Relaxed point defects in Zr4N (Cmce)

Each is one defect in a periodic cell, named by the atoms that it adds and removes. Nearby atoms may have rearranged, and its site needn't be the most stable one. Unless it was free, the lattice is the bulk crystal's, which may come from another functional.

One interstitial Cu atom (CuN16Zr64), relaxed in r2SCAN with the lattice free:
81
Lattice="6.4808 -0.0307 10.5313 -0.0103 -0.0524 21.0691 -12.9587 -11.5092 -10.4998" pbc="T T T"
Zr -9.748 -9.625 -6.666
Zr -11.333 -10.719 -3.936
Zr -9.729 -9.626 -1.411
Zr -4.905 -6.602 -1.32
Zr -6.495 -9.617 -1.172
Zr -3.282 -3.847 -1.234
N -3.293 -5.759 -0.025
Zr -11.24 -10.834 1.23
Zr -4.889 -4.937 1.317
Zr -8.057 -10.734 1.377
Zr -6.501 -7.699 1.415
Zr -0.05 -3.84 3.808
Zr -1.689 -6.615 3.896
Zr 1.605 -0.878 3.923
Zr -9.571 -9.743 4.001
Zr -4.911 -6.616 3.953
Zr -6.47 -9.665 4.09
Zr -3.307 -3.87 4.059
N -3.268 -5.801 5.251
N 0.013 -0.051 5.267
Zr -3.257 -7.735 6.446
Zr -1.627 -4.966 6.535
Zr -0.002 -1.965 6.476
Zr -8.072 -10.757 6.643
Zr -11.356 -10.722 6.615
Zr -4.879 -4.978 6.585
Zr -6.526 -7.724 6.664
N -0.022 -5.789 7.878
N 3.22 -0.052 7.901
Zr -0.043 -3.874 9.091
Zr -9.718 -9.648 9.151
Zr -4.887 -6.639 9.195
Zr -1.651 -6.612 9.164
Zr 1.586 -0.893 9.165
Zr 4.822 -0.876 9.248
Zr -6.491 -9.671 9.337
Zr -3.28 -3.873 9.304
N -3.27 -5.781 10.492
N -0.011 -0.044 10.522
Zr -3.153 -7.71 11.632
Zr 0.003 -1.971 11.733
Zr -6.664 -7.601 11.791
Zr -1.626 -4.969 11.812
Zr -11.328 -10.754 11.854
Zr -8.076 -10.751 11.917
Zr -4.876 -4.971 11.852
Zr 3.257 -2.006 11.969
Cu -4.936 -8.758 13.177
N -0.033 -5.814 13.159
N 3.27 -0.073 13.175
Zr -1.673 -6.644 14.447
Zr -0.035 -3.897 14.363
Zr 1.581 -0.866 14.447
Zr 4.876 -0.937 14.496
Zr -4.982 -6.563 14.552
Zr -3.288 -3.894 14.577
Zr -6.669 -9.681 14.752
N -3.277 -5.818 15.788
N -0.02 -0.077 15.826
Zr -3.274 -7.731 17.006
Zr -0.004 -1.987 17.005
Zr -4.879 -4.975 17.138
Zr -1.638 -4.992 17.077
Zr -8.118 -10.797 17.196
Zr -6.521 -7.741 17.23
Zr 3.232 -1.967 17.21
N -0.035 -5.842 18.41
N 3.227 -0.049 18.431
Zr -0.041 -3.923 19.632
Zr -1.696 -6.641 19.699
Zr 1.587 -0.885 19.721
Zr 4.827 -0.897 19.772
N -0.016 -0.062 21.06
Zr -3.291 -7.737 22.253
Zr 0.021 -1.989 22.254
Zr -1.69 -4.953 22.351
Zr 3.233 -1.992 22.479
N -0.067 -5.816 23.664
N 3.227 -0.08 23.685
Zr 4.809 -0.923 25.043
Zr 3.232 -2.024 27.754
